Relaxed structures: Al3Tl on amorphous HfO2

The learned potential PET-MAD made the oxide and the electrode by melting and quenching. DFT then relaxed the atoms toward forces of 0.1 eV/Å.

A periodic stack of oxide and electrode (Al47Hf42O84Tl15), relaxed in r2SCAN:
188
Lattice="10.5 0 0 0 10.5 0 0 0 27.2883" pbc="T T T"
Hf 3.936 5.285 0.095
O 10.37 9.618 0.053
Hf 5.296 10.359 0.089
O 7.218 9.413 0.555
O 1.106 1.795 0.887
Hf 6.931 6.335 0.858
O 0.283 7.286 1.132
O 0.368 4.235 1.401
O 4.681 9.057 1.426
O 3.346 3.856 1.553
O 5.519 5.255 1.586
O 3.19 6.539 1.612
O 1.967 9.618 1.589
O 5.929 0.876 1.859
O 8.867 0.295 1.972
O 8.586 5.949 2.139
Hf 10.491 9.171 2.148
Hf 1.737 2.995 2.416
O 6.622 7.523 2.52
Hf 0.236 5.87 2.584
Hf 3.282 8.384 2.627
Hf 6.96 9.527 2.611
Hf 4.054 5.081 3.166
O 8.868 8.486 3.176
O 2.877 1.514 3.319
Hf 4.863 1.417 3.447
O 5.324 3.35 3.549
O 1.962 4.827 3.477
O 1.163 7.62 3.475
O 0.344 0.009 3.613
Hf 9.136 1.198 3.845
O 0.322 2.64 3.948
Hf 7.972 6.82 3.949
O 5.256 9.906 3.896
O 4.194 7.037 3.965
O 8.093 2.876 4.346
O 7.646 0.034 4.39
O 9.682 5.596 4.396
O 2.649 9.469 4.467
O 6.592 5.552 4.812
Hf 1.651 0.787 4.981
O 6.736 8.007 5.229
O 4.284 4.762 5.286
Hf 6.365 3.627 5.383
Hf 9.775 3.858 5.381
O 5.518 1.559 5.487
Hf 1.58 8.036 5.466
O 10.04 1.079 5.79
Hf 5.046 6.808 5.771
Hf 6.16 9.916 5.8
O 2.816 2.215 5.943
O 10.133 8.174 5.92
O 2.716 6.582 6.262
O 0.792 4.226 6.501
O 8.162 3.961 6.614
Hf 2.736 4.412 6.625
O 1.43 9.949 6.605
O 4.776 8.628 6.747
Hf 9.735 9.832 6.869
Al 4.258 1.744 6.997
O 7.707 10.011 7.151
Al 4.381 9.741 8.202
Al 5.168 4.013 8.328
Al 7.883 4.046 8.393
Al 1.793 10.241 8.461
Tl 7.215 6.806 8.713
Al 7.689 9.678 8.998
Al 2.47 2.226 9.242
Tl 9.543 1.883 9.251
Al 2.739 4.893 9.501
Tl 2.779 7.712 9.607
Al 10.251 8.901 9.576
Tl 10.278 5.983 9.727
Tl 6.574 1.329 10.407
Al 5.503 8.978 10.474
Al 4.565 3.288 10.794
Al 0.906 0.474 10.962
Al 3.694 0.608 11.035
Al 0.747 3.56 10.953
Tl 5.35 6.19 11.111
Tl 7.697 4.075 11.377
Tl 8.306 8.584 11.793
Al 2.879 5.022 12.283
Tl 1.332 8.215 12.408
Al 9.943 1.869 12.78
Al 4.588 9.41 13.041
Tl 9.866 5.661 13.085
Al 3.919 2.543 13.203
Al 1.992 0.534 13.471
Al 1.325 3.439 13.881
Al 4.15 6.761 14.095
Tl 6.551 5.264 14.402
Al 8.337 0.731 14.609
Al 6.105 2.441 14.793
Al 1.573 6.296 14.948
Tl 7.6 8.14 14.884
Al 8.863 3.501 15.016
Al 3.016 8.961 15.21
Al 3.637 4.313 15.304
Al 5.823 10.26 15.266
Tl 0.07 9.127 15.391
Al 3.537 1.267 15.565
Al 0.42 1.551 15.802
Al 9.524 6.141 16.203
Al 0.957 4.166 16.537
Al 8.063 1.653 17.2
Al 5.406 3.238 17.422
Al 6.052 8.688 17.63
Tl 5.599 5.953 17.674
Al 3.482 9.836 17.727
Al 2.591 2.291 17.882
Al 8.144 4.29 17.905
Tl 2.567 6.253 17.961
Al 5.7 0.786 18.232
Al 0.673 10.414 18.171
Al 10.451 7.782 18.298
Al 10.269 2.442 18.488
Al 8.449 9.697 18.517
Al 10.486 5.144 18.996
Al 8.09 6.76 19.016
Al 2.116 8.754 19.719
Al 4.562 7.638 19.9
O 5.623 1.142 20.069
Hf 4.324 2.713 20.241
O 8.419 9.972 20.373
O 0.397 4.902 20.788
O 7.753 6.773 20.841
O 3.04 4.167 20.998
O 5.526 8.694 21.026
Hf 1.278 3.036 21.065
O 5.023 6.324 21.098
Hf 6.608 10.367 21.204
O 2.968 1.593 21.256
Hf 10.218 10.127 21.265
O 1.746 9.479 21.522
O 0.022 1.551 21.734
O 5.469 3.608 21.791
Hf 9.385 5.892 21.756
O 8.556 4.149 22.138
O 10.057 8.062 22.064
Hf 6.421 7.341 22.318
O 7.41 1.239 22.401
Hf 4.098 5.124 22.415
Hf 3.251 0.105 22.694
O 5.171 0.162 22.793
Hf 7.081 3.138 22.91
Hf 1.479 7.801 22.864
O 2.39 6.059 22.985
O 7.26 9.139 23.015
O 1.112 3.254 23.125
O 9.924 10.316 23.298
O 8.098 6.725 23.481
O 10.47 5.875 23.563
O 3.16 8.707 23.579
O 5.078 6.715 23.731
Hf 10.197 1.82 23.896
O 3.557 4.058 24.073
Hf 9.084 8.554 24.083
Hf 6.69 0.343 24.337
O 2.8 1.113 24.258
O 8.213 1.976 24.514
O 5.688 2.216 24.467
O 7.237 4.386 24.51
Hf 1.546 4.749 24.473
O 0.634 8.301 24.56
O 10.024 3.662 24.988
Hf 8.925 5.518 25.059
Hf 3.817 2.516 25.345
Hf 4.141 7.811 25.252
O 8.277 9.912 25.323
O 5.322 9.495 25.473
O 0.398 1.249 25.737
O 9.189 7.391 25.828
O 2.749 6.296 25.866
Hf 7.05 3.156 26.115
O 2.149 3.519 26.132
O 0.349 5.488 26.192
O 2.494 8.828 26.345
O 6.698 1.088 26.469
Hf 0.78 7.464 26.473
O 5.092 3.701 26.577
O 5.294 6.76 26.729
O 7.851 4.993 26.848
O 3.647 0.996 26.905
Hf 0.171 3.206 26.921
Hf 1.758 0.129 27.023
Hf 8.607 0.306 27.152
O 8.783 2.381 27.21

A periodic stack of oxide and electrode (Al47Hf42O84Tl15), relaxed in r2SCAN:
188
Lattice="10.5 0 0 0 10.5 0 0 0 26.9609" pbc="T T T"
O 9.398 8.189 0.138
O 0.82 1.027 0.232
Hf 5.399 3.354 0.268
Hf 6.954 0.406 0.437
O 4.844 1.259 0.396
O 6.78 8.92 0.408
Hf 2.593 7.5 0.826
O 7.162 2.417 0.907
O 1.093 5.914 0.955
O 3.945 9.05 0.952
O 8.844 0.275 1.202
O 3.922 3.263 1.693
Hf 10.276 1.67 1.841
O 9.504 3.71 1.85
O 6.986 6.886 1.824
O 6.058 4.438 1.939
O 4.17 6.702 1.912
O 2.674 0.559 2.015
Hf 5.555 8.364 1.963
Hf 9.904 8.852 1.992
O 1.432 8.485 2.111
O 6.03 10.469 2.332
Hf 4.353 1.409 2.567
O 9.555 6.834 2.598
Hf 0.158 5.176 2.69
Hf 7.58 3.418 2.795
Hf 4.271 4.94 2.902
O 0.196 0.077 2.97
O 8.318 8.991 3.246
O 2.236 5.218 3.312
O 8.724 1.768 3.445
O 0.731 2.732 3.546
O 6.19 2.099 3.819
Hf 7.776 7.026 3.797
Hf 1.981 9.773 3.764
O 8.22 4.982 3.944
Hf 7.474 0.226 3.981
O 5.971 8.227 4.01
O 3.921 0.16 4.218
O 3.699 2.794 4.266
O 0.558 8.172 4.385
O 5.286 5.286 4.51
O 3.124 8.24 4.695
Hf 2.01 3.709 4.945
O 0.34 5.271 4.881
Hf 10.248 1.631 5.129
Hf 1.791 6.823 5.334
O 8.92 0.032 5.449
O 1.03 10.427 5.414
O 6.241 0.083 5.515
O 8.788 7.274 5.501
Hf 4.863 1.644 5.633
Hf 4.789 9.048 5.622
O 9.069 3.058 5.891
O 2.911 5.22 6.033
Hf 10.037 8.919 6.006
Hf 8.98 4.976 6.051
O 1.221 2.513 6.177
Hf 5.012 5.26 6.52
O 7.079 5.224 6.588
O 4.902 7.285 6.561
O 4.045 0.217 6.789
O 4.923 3.143 6.936
O 1.044 7.64 6.931
Al 5.335 7.75 8.391
Tl 1.304 0.376 8.535
Al 7.067 5.432 8.516
Al 4.105 10.105 8.529
Tl 8.053 8.659 8.565
Al 0.608 8.056 8.696
Al 5.368 3.318 8.837
Tl 9.814 5.465 8.954
Tl 9.537 2.384 9.412
Tl 2.207 3.923 9.381
Tl 6.335 0.855 9.731
Al 4.725 5.677 9.933
Al 3.012 7.991 9.955
Al 10.465 9.605 10.893
Al 7.271 6.1 11.123
Al 0.107 6.981 11.233
Al 3.801 10.265 11.287
Al 8.467 0.751 11.592
Al 8.009 8.55 11.595
Tl 1.386 1.453 11.736
Al 5.263 7.877 11.685
Tl 4.269 2.796 11.881
Tl 7.305 3.44 11.911
Tl 10.498 4.248 12.017
Tl 2.847 5.934 12.155
Al 1.861 8.7 12.616
Al 6.127 10.427 12.659
Al 9.02 6.574 13.382
Al 6.253 6.392 13.804
Al 3.477 10.381 14.122
Al 8.539 9.264 14.211
Al 8.236 1.46 14.256
Al 0.549 0.219 14.367
Al 2.351 4.418 14.448
Al 0.048 2.91 14.822
Al 5.533 1.626 14.882
Al 8.011 4.227 14.924
Al 5.063 4.242 15.009
Tl 3.001 7.445 15.205
Tl 5.857 9.111 15.429
Al 0.113 5.519 15.498
Al 2.679 1.986 15.62
Al 0.215 8.252 15.578
Al 8.173 7.107 15.96
Al 5.551 6.455 16.605
Al 0.018 1.023 17.06
Al 3.049 4.653 17.115
Tl 7.525 1.396 17.214
Al 10.002 3.668 17.515
Al 7.337 4.375 17.649
Al 4.696 2.503 17.731
Tl 3.651 10.288 17.795
Al 9.506 8.987 17.912
Al 9.965 6.319 18.076
Al 1.805 7.937 18.132
Al 6.867 9.399 18.41
Al 1.854 2.498 18.472
Al 4.602 7.781 18.854
Al 5.029 4.972 18.994
Al 7.474 6.879 19.028
Al 1.663 5.431 19.239
Al 1.018 10.264 19.174
O 7.126 10.32 20.034
O 9.271 2.408 20.077
Hf 8.816 4.553 20.147
O 1.917 2.494 20.388
Hf 3.761 1.65 20.636
O 5.64 2.335 20.726
O 4.884 5.04 20.84
O 7.694 6.394 20.841
O 4.585 7.804 20.765
Hf 7.585 1.613 20.867
O 0.627 0.121 20.968
O 2.1 5.586 21.033
Hf 5.725 9.488 21.257
O 4.022 10.402 21.404
Hf 0.223 2.172 21.51
O 7.538 3.694 21.529
O 10.389 4.224 21.496
O 10.045 7.211 21.658
Hf 3.73 6.444 21.887
Hf 0.45 8.982 22.118
Hf 5.645 3.768 22.261
O 9.03 1.38 22.404
O 6.638 0.569 22.482
Hf 0.611 5.759 22.547
O 3.882 2.537 22.551
O 2.01 7.597 22.59
Hf 8.096 7.11 22.667
O 6.451 8.43 22.837
O 9.176 8.93 23.113
O 4.08 4.878 23.297
O 1.072 2.309 23.402
O 9.182 5.559 23.485
O 6.556 5.615 23.592
O 4.279 7.406 23.799
O 1.039 9.625 23.947
Hf 7.79 1.256 24.013
O 6.606 2.957 24.048
Hf 2.844 3.197 24.122
O 1.592 4.885 24.1
Hf 2.482 8.219 24.595
Hf 7.975 4.466 24.699
O 0.499 7.192 24.749
O 9.038 2.781 24.842
Hf 5.804 8.818 24.77
Hf 4.859 5.705 25.009
O 7.902 7.902 24.988
Hf 9.787 8.843 25.114
O 9.368 0.32 25.201
O 3.956 9.585 25.206
Hf 0.359 1.788 25.293
O 6.667 0.133 25.35
O 2.55 1.563 25.371
O 4.107 3.903 25.712
O 2.875 6.569 25.931
Hf 0.652 5.467 25.969
O 5.663 7.255 26.034
O 0.738 3.537 26.154
O 6.525 4.903 26.195
O 9.075 5.537 26.192
O 1.753 8.973 26.45
Hf 7.638 6.947 26.835
Hf 2.876 0.194 26.854

A periodic stack of oxide and electrode (Al47Hf42O84Tl15), relaxed in r2SCAN:
188
Lattice="10.5 0 0 0 10.5 0 0 0 26.9527" pbc="T T T"
Hf 2.708 10.285 0.099
Hf 8.863 7.526 0.179
O 0.863 0.811 0.375
Hf 1.506 4.759 0.495
O 7.985 3.429 0.576
Hf 6.059 9.943 0.638
O 10.322 6.241 1.009
O 4.897 3.106 1.239
O 7.765 6.075 1.18
O 7.377 8.464 1.195
O 0.091 3.527 1.293
O 2.357 6.485 1.349
O 4.16 0.429 1.532
O 4.845 6.376 1.507
O 9.828 8.858 1.599
Hf 6.784 2.263 1.688
O 7.603 0.392 1.866
Hf 0.011 1.643 1.929
Hf 8.982 4.691 1.992
O 2.115 9.534 1.983
Hf 1.009 7.873 2.133
O 2.723 4.199 2.191
O 5.362 8.879 2.378
Hf 6.492 7.051 2.48
O 1.742 1.717 2.77
Hf 3.773 2.589 2.969
O 8.639 2.707 2.961
Hf 8.56 9.696 3.147
Hf 3.594 5.824 3.154
Hf 3.743 9.58 3.295
O 5.721 1.869 3.391
O 7.521 5.344 3.499
O 10.129 0.481 3.611
O 10.243 5.146 3.567
O 2.788 7.701 3.58
O 7.907 7.961 3.815
O 0.1 7.805 3.96
O 4.615 4.152 4.177
O 5.325 6.639 4.239
O 3.633 0.912 4.28
O 7.618 0.382 4.651
Hf 1.475 1.053 4.696
O 2.315 3.014 4.82
Hf 9.086 6.489 4.758
O 2.386 5.584 4.913
Hf 8.602 2.17 4.987
O 5.072 9.411 5.006
O 1.909 9.659 5.024
Hf 5.595 0.938 5.294
Hf 6.616 4.758 5.265
Hf 0.613 4.329 5.367
O 0.048 2.302 5.5
O 8.802 4.303 5.495
Hf 1.622 7.65 5.493
O 6.78 2.756 5.591
O 0.129 6.234 6.021
O 7.408 6.584 6.082
Hf 5.365 7.727 6.11
Hf 3.53 4.038 6.151
O 4.411 2.219 6.532
O 5.128 5.338 6.597
O 3.396 7.653 6.566
O 1.717 4.221 7.104
Al 7.855 7.805 7.661
Tl 9.087 0.834 8.052
Al 6.273 10.082 8.107
Al 0.016 8.211 8.164
Al 4.858 2.176 8.352
Al 2.923 7.51 8.374
Al 4.99 5.184 8.542
Al 2.125 4.888 8.776
Tl 7.487 3.605 8.91
Al 5.601 7.768 9.397
Tl 1.165 10.196 9.759
Al 4.196 10.436 9.895
Al 10.336 3.981 10.046
Tl 8.372 6.313 9.986
Tl 2.368 2.433 10.078
Al 8.112 9.46 10.142
Al 0.841 6.812 10.321
Al 6.647 1.225 10.368
Al 9.404 1.523 11.019
Al 3.365 7.97 10.984
Tl 4.692 4.929 11.498
Al 4.519 1.826 12.05
Al 7.234 3.208 12.251
Al 9.148 8.184 12.32
Tl 0.91 4.657 12.618
Tl 5.808 8.145 12.627
Al 7.493 5.904 12.84
Al 1.317 7.918 12.812
Al 0.334 10.454 12.829
Al 3.209 10.006 12.919
Tl 6.536 0.458 13.584
Al 2.011 1.971 13.656
Al 9.185 1.956 13.802
Tl 3.032 6.189 14.41
Tl 4.649 3.338 14.536
Al 8.935 9.656 14.663
Al 8.233 4.285 14.82
Tl 10.057 6.816 14.965
Al 6.141 5.993 15.184
Al 0.382 3.755 15.264
Al 0.423 0.739 15.59
Tl 3.5 9.874 15.733
Tl 6.581 8.646 16.23
Al 2.487 2.375 16.39
Al 8.933 2.432 16.76
Al 2.036 7.337 16.985
Al 4.288 5.768 17.144
Al 8.343 6.427 17.242
Tl 6.294 1.215 17.379
Al 6.787 4.203 17.373
Al 9.111 10.391 17.484
Al 1.595 4.497 17.864
Al 3.315 0.657 18.337
Al 4.323 3.271 18.382
Al 0.598 1.992 18.629
Al 3.817 8.412 18.634
Al 9.312 4.27 18.679
Al 0.208 6.659 18.712
Al 0.887 9.643 18.723
Al 6.248 6.724 18.869
Al 8.528 8.415 19.109
Al 6.097 9.599 19.229
Hf 3.272 5.734 19.894
O 4.326 3.936 20.092
O 3.389 7.788 20.359
O 0.709 6.484 20.544
O 0.784 2.326 20.573
O 9.197 4.416 20.61
O 6.57 6.091 20.571
O 0.614 9.675 20.6
Hf 0.811 4.357 20.912
O 8.813 8.174 20.961
O 5.912 9.938 21.104
O 6.57 2.945 21.437
Hf 6.878 7.927 21.603
Hf 7.532 4.703 21.673
O 8.841 1.002 21.828
Hf 0.173 8.012 21.762
Hf 0.362 0.788 21.867
O 2.87 4.993 21.928
Hf 3.635 9.139 21.855
O 2.539 0.388 22.008
Hf 6.871 1.04 22.125
Hf 4.557 3.534 22.063
O 4.824 1.654 22.698
O 5.115 7.822 22.68
O 2.016 8.374 22.697
O 5.6 4.922 22.92
O 7.744 6.384 22.905
O 0.603 4.542 22.988
O 7.215 9.23 23.26
O 10.275 9.675 23.274
O 1.066 1.817 23.593
O 0.028 7.032 23.569
Hf 3.133 1.162 23.795
O 8.048 4.049 23.777
O 4.141 9.875 23.809
O 3.429 3.383 24.01
Hf 2.353 5.152 24.008
O 7.306 1.213 24.084
Hf 9.729 5.251 24.352
Hf 5.556 8.728 24.499
Hf 6.62 5.517 24.55
Hf 8.636 9.959 24.555
O 2.843 7.016 24.695
Hf 1.197 8.439 24.68
O 1.782 10.41 25.087
O 9.755 3.404 25.428
O 5.45 6.887 25.419
Hf 0.55 1.872 25.535
Hf 7.816 2.594 25.511
O 6.033 3.807 25.5
O 0.896 5.409 25.527
O 8.344 6.194 25.548
O 9.796 8.616 25.641
O 9.207 0.984 25.754
O 3.794 1.248 25.825
O 7.057 9.346 25.806
Hf 4.253 3.135 26.276
O 3.409 5.042 26.264
O 2.012 3.03 26.415
O 4.483 9.039 26.5
Hf 3.689 7.033 26.685
O 1.974 8.35 26.662
O 6.444 1.389 26.827

A periodic stack of oxide and electrode (Al47Hf42O84Tl15), relaxed in r2SCAN:
188
Lattice="10.5 0 0 0 10.5 0 0 0 26.5834" pbc="T T T"
O 9.631 0.298 0.131
O 4.958 0.414 0.242
Hf 5.63 4.461 0.225
O 9.146 8.273 0.193
Hf 3.303 6.951 0.259
Hf 3.362 1.872 0.519
O 1.371 1.468 0.648
Hf 7.551 7.08 0.841
O 9.062 2.827 1.082
O 9.313 5.871 1.146
O 7.331 10.209 1.177
O 1.643 6.26 1.278
O 3.331 8.771 1.338
O 4.258 5.608 1.451
O 5.432 2.829 1.666
Hf 7.296 1.823 1.753
O 6.916 5.285 1.839
O 5.821 7.739 1.777
O 0.797 9.455 1.775
Hf 5.222 9.718 1.864
O 2.926 3.328 2.102
Hf 9.304 9.549 2.126
O 3.561 0.805 2.346
Hf 9.079 4.401 2.493
O 8.254 7.895 2.673
Hf 2.072 5.14 2.95
O 8.761 0.713 3.043
O 5.97 0.804 3.137
O 0.403 3.72 3.087
Hf 2.331 9.847 3.067
O 7.719 3.095 3.241
Hf 5.457 5.947 3.166
Hf 4.301 2.627 3.441
O 4.446 9.322 3.806
O 3.558 6.295 3.874
O 1.322 0.779 4.033
O 5.569 4.143 4.195
O 0.706 5.961 4.17
O 9.804 9.135 4.238
O 8.516 5.412 4.302
O 2.77 3.765 4.578
O 6.071 7.149 4.646
Hf 8.043 7.702 4.632
O 2.11 8.53 4.582
Hf 0.965 2.568 4.718
Hf 5.645 0.117 5.098
Hf 8.936 0.46 5.068
O 4.162 1.5 5.195
O 9.522 2.408 5.163
O 7.402 9.502 5.209
Hf 7.401 3.508 5.269
Hf 3.929 7.827 5.327
O 7.135 1.51 5.496
Hf 10.127 5.518 5.802
Hf 0.62 8.537 5.946
O 9.379 7.374 6.125
O 0.848 3.988 6.371
O 4.735 9.354 6.42
Hf 2.932 4.684 6.538
O 10.374 10.369 6.493
O 8.524 4.478 6.678
O 4.202 6.317 6.656
O 1.329 6.576 6.694
Al 3.337 1.79 6.944
Al 3.32 9.657 7.659
Al 5.416 3.461 7.802
Al 0.918 0.445 7.93
Al 1.086 3.079 8.005
Al 8.098 3.73 8.287
Al 2.082 7.282 8.259
Al 4.617 5.997 8.487
Tl 7.364 0.185 8.969
Tl 10.015 8.339 9.212
Al 9.671 1.976 9.481
Al 2.523 4.639 9.531
Tl 4.758 8.817 9.926
Al 6.585 5.005 10.063
Tl 9.891 5.246 10.123
Tl 4.729 2.203 10.203
Al 1.992 9.655 10.177
Al 1.826 1.934 10.477
Tl 7.459 7.64 10.659
Al 1.746 6.956 10.926
Al 7.564 2.53 11.054
Al 4.248 5.871 11.248
Tl 9.74 10.338 11.512
Al 6.331 0.178 11.916
Al 3.535 0.349 12.046
Al 10.133 2.921 11.97
Al 5.833 4.061 12.569
Tl 2.458 3.998 12.814
Tl 3.617 8.126 13.04
Tl 0.103 7.516 13.271
Al 7.986 1.644 13.661
Tl 7.392 8.854 13.999
Al 2.049 0.928 14.129
Tl 8.861 5.114 14.056
Tl 5.088 1.879 14.302
Al 10.082 10.236 14.363
Tl 5.919 6.094 14.548
Al 10.389 2.444 14.597
Al 1.8 8.871 15.42
Tl 1.791 5.87 15.644
Al 2.314 2.941 16.01
Al 4.532 8.189 16.045
Al 7.433 2.639 16.148
Al 3.646 0.287 16.316
Al 9.186 8.882 16.538
Al 6.575 10.268 16.469
Al 5.092 3.909 16.583
Al 10.007 3.791 16.888
Al 1.006 0.428 16.991
Al 6.957 7.249 17.396
Al 8.959 0.945 17.457
Al 9.675 6.389 17.589
Al 4.011 6.068 17.729
Al 5.466 1.607 18.209
Al 7.537 4.647 18.157
Al 0.902 8.48 18.238
Al 1.171 2.608 18.64
Al 1.511 5.382 18.65
Al 3.612 3.514 18.767
Al 5.912 9.261 18.914
Al 3.401 8.318 18.958
Al 3.079 0.594 19.113
O 8.837 1.115 19.253
O 0.21 8.85 19.949
O 5.998 1.928 19.951
O 7.713 4.183 20.001
Hf 0.087 0.35 20.11
O 4.123 3.878 20.532
Hf 7.888 2.25 20.566
O 1.667 5.532 20.611
O 6.26 9.367 20.742
Hf 3.918 5.9 20.862
Hf 0.104 7.015 20.854
O 3.441 7.917 20.873
O 3.742 0.715 20.965
O 5.826 6.073 21.022
O 8.585 7.434 21.067
Hf 0.972 3.685 21.353
O 8.843 10.43 21.457
Hf 7.662 5.638 21.584
Hf 4.759 2.342 21.706
O 9.709 2.507 21.709
O 9.791 5.204 21.717
Hf 4.373 9.466 21.663
O 0.917 0.603 22.076
Hf 7.627 8.856 22.164
O 6.856 1.864 22.303
O 2.693 2.774 22.399
O 0.849 7.636 22.531
O 3.488 6.075 22.951
Hf 9.668 0.831 23.071
O 7.222 6.993 23.119
O 7.752 4.349 23.23
O 2.977 9.397 23.247
O 1.135 4.449 23.265
O 5.696 8.983 23.254
O 4.42 0.975 23.448
O 5.059 3.549 23.469
Hf 2.317 1.043 23.564
Hf 2.286 7.538 23.804
O 8.68 9.629 23.833
Hf 9.734 4.627 23.864
Hf 6.819 2.71 24.174
Hf 3.106 4.246 24.283
O 9.128 2.39 24.429
O 0.509 0.467 24.625
O 9.716 6.421 24.558
Hf 5.836 7.027 24.556
O 6.724 0.671 24.893
O 1.937 2.6 24.9
Hf 4.842 10.107 24.901
O 4.09 8.098 25.212
O 2.13 5.917 25.291
O 4.571 5.638 25.399
O 2.911 0.231 25.55
O 1.355 8.155 25.68
Hf 8.052 9.873 25.731
O 10.47 4.335 25.838
O 6.588 8.482 25.797
O 6.936 5.919 25.887
O 4.059 3.355 25.993
O 6.896 3.061 26.147
Hf 10.386 2.363 26.159
Hf 0.157 6.398 26.286
Hf 1.137 10.033 26.372

A periodic stack of oxide and electrode (Al47Hf42O84Tl15), relaxed in r2SCAN:
188
Lattice="10.5 0 0 0 10.5 0 0 0 27.2356" pbc="T T T"
Hf 6.104 3.734 0.028
Hf 0.977 1.137 0.24
Hf 2.342 4.415 0.322
Hf 8.021 0.924 0.63
Hf 0.148 8.434 0.649
O 7.92 4.942 0.672
O 9.627 2.255 0.797
O 9.835 10.266 0.789
O 1.897 9.891 1.014
O 6.213 1.865 1.14
O 0.289 4.73 1.138
O 1.691 7.524 1.676
O 4.352 9.241 1.872
O 1.477 2.219 1.958
O 5.737 4.441 1.954
O 7.036 7.091 1.956
O 2.621 5.163 2.108
O 7.308 9.96 2.101
O 9.812 7.58 2.315
Hf 10.077 3.207 2.6
Hf 7.498 5.226 2.83
O 4.185 1.2 2.883
O 7.958 3.027 2.858
Hf 2.541 8.985 2.879
Hf 5.65 2.735 2.978
Hf 0.981 5.986 2.952
Hf 8.209 8.385 3.175
O 9.495 5.033 3.282
Hf 5.564 10.15 3.288
O 1.615 0.077 3.744
Hf 2.484 2.11 3.694
O 1.205 3.858 3.921
O 9.753 1.882 4.12
O 6.456 1.272 4.21
O 1.786 7.6 4.238
O 4.099 3.3 4.269
O 6.606 4.15 4.443
O 7.896 6.679 4.389
O 4.088 9.18 4.391
O 9.379 9.424 4.493
O 6.683 9.008 4.642
Hf 7.912 2.41 5.073
Hf 0.183 0.416 5.173
O 0.434 5.832 5.303
O 1.595 1.939 5.534
O 5.142 6.226 5.499
Hf 4.967 4.289 5.809
Hf 8.967 5.876 5.877
Hf 4.875 8.076 5.873
O 9.196 3.779 6.109
Hf 1.085 3.913 6.074
O 8.644 0.762 6.158
Hf 1.117 7.633 6.237
Hf 8.132 9.335 6.306
O 9.468 7.745 6.45
O 2.992 4.326 6.484
O 6.376 2.946 6.576
O 0.88 9.677 6.637
O 3.125 7.83 6.887
O 6.303 8.748 7.132
Al 9.294 3.669 8.05
Al 5.868 2.991 8.309
Al 3.125 4.202 8.383
Al 1.08 10.117 8.466
Al 0.689 5.579 8.625
Al 2.83 7.166 8.622
Al 0.943 2.319 8.806
Al 8.365 6.011 8.923
Al 6.635 8.695 8.963
Tl 5.463 5.969 9.101
Tl 3.617 1.377 9.309
Al 8.976 9.811 9.309
Al 6.911 1.022 9.59
Al 0.488 7.922 9.909
Al 7.706 3.631 10.195
Tl 4.166 9.133 10.237
Al 9.434 1.553 10.677
Al 8.434 7.687 10.967
Tl 0.504 4.021 11.165
Tl 4.56 3.667 11.4
Tl 2.553 6.392 11.618
Al 6.94 9.905 11.676
Tl 5.745 6.834 12.124
Tl 1.165 9.991 12.078
Al 6.842 2.023 12.48
Tl 8.903 5.473 13.069
Tl 3.697 1.075 13.224
Al 9.027 0.612 13.279
Al 8.22 8.539 13.622
Al 6.214 4.45 13.902
Tl 0.649 2.598 14.162
Al 6.014 10.124 14.267
Tl 3.278 4.264 14.419
Tl 3.3 8.598 14.502
Al 8.284 2.847 14.604
Tl 1.057 6.461 14.737
Al 0.036 9.339 14.808
Al 6.071 7.346 14.86
Al 5.598 2.133 15.323
Al 8.115 0.227 16.027
Al 8.628 7.452 15.968
Al 9.44 4.81 16.07
Al 2.813 2 16.55
Al 5.637 4.893 16.537
Al 0.199 0.913 16.869
Al 7.667 2.96 17.236
Al 5.436 10.243 17.291
Al 5.55 7.506 17.514
Al 0.124 8.65 17.465
Al 0.856 3.706 17.624
Tl 2.694 7.394 17.72
Al 5.125 2.462 18.001
Al 2.552 10.236 18.049
Al 3.326 4.687 18.055
Al 7.642 5.781 18.227
Al 7.88 8.739 18.316
Al 10.395 6.141 18.512
Al 7.225 0.964 19.138
Al 9.562 2.378 19.082
Al 2.713 2.146 19.416
Al 9.928 10.302 19.45
O 6.838 5.239 19.848
Al 4.948 5.191 20.029
O 0.252 5.944 20.326
O 9.215 3.45 20.65
Hf 0.791 3.985 20.721
O 6.739 1.582 20.88
Hf 7.1 7.25 20.901
O 3.535 1.361 21
O 5.044 6.759 20.993
O 0.051 9.683 21.083
Hf 7.273 3.67 21.249
Hf 2.226 10.161 21.15
O 5.075 3.938 21.373
O 2.194 8.095 21.431
O 8.892 7.727 21.635
O 6.828 9.175 21.621
O 4.144 9.493 21.554
Hf 0.342 7.357 21.735
Hf 5.489 0.431 21.996
O 1.114 2.595 22.186
Hf 3.375 3.099 22.17
O 2.291 4.907 22.165
O 7.262 5.636 22.315
Hf 3.96 7.617 22.419
Hf 8.707 9.611 22.562
O 1.919 0.131 23.165
O 7.398 3.279 23.222
O 9.41 0.888 23.343
O 4.541 1.702 23.31
O 0.127 6.054 23.275
O 6.908 0.303 23.531
O 0.077 8.573 23.497
O 4.671 5.891 23.781
Hf 0.658 1.741 23.932
O 4.833 8.659 23.95
O 2.547 7.266 23.964
Hf 6.587 5.151 24.135
Hf 1.849 5.313 24.215
O 8.28 8.637 24.233
O 2.581 3.21 24.26
Hf 7.937 1.876 24.573
Hf 1.633 9.199 24.65
O 9.732 2.862 24.858
Hf 9.625 7.08 24.91
O 6.532 7.134 25.038
Hf 6.488 9.3 25.035
O 5.759 3.384 25.169
Hf 4.124 2.142 25.328
O 8.277 5.397 25.342
O 0.732 0.338 25.505
Hf 4.376 7.035 25.497
O 0.325 5.398 25.643
O 5.151 0.397 25.775
O 0.605 8.034 25.947
O 7.785 0.209 26.05
O 2.901 5.649 26.034
O 3.125 8.681 26.026
O 7.806 2.738 26.48
O 2.921 1.067 26.634
O 1.114 3.031 26.61
Hf 9.624 4.048 26.612
O 5.524 5.622 26.652
O 5.624 8.476 26.797
O 8.9 7.621 26.86
O 4.047 3.318 27.142
Hf 7.125 6.788 27.18
Hf 3.99 9.942 27.222
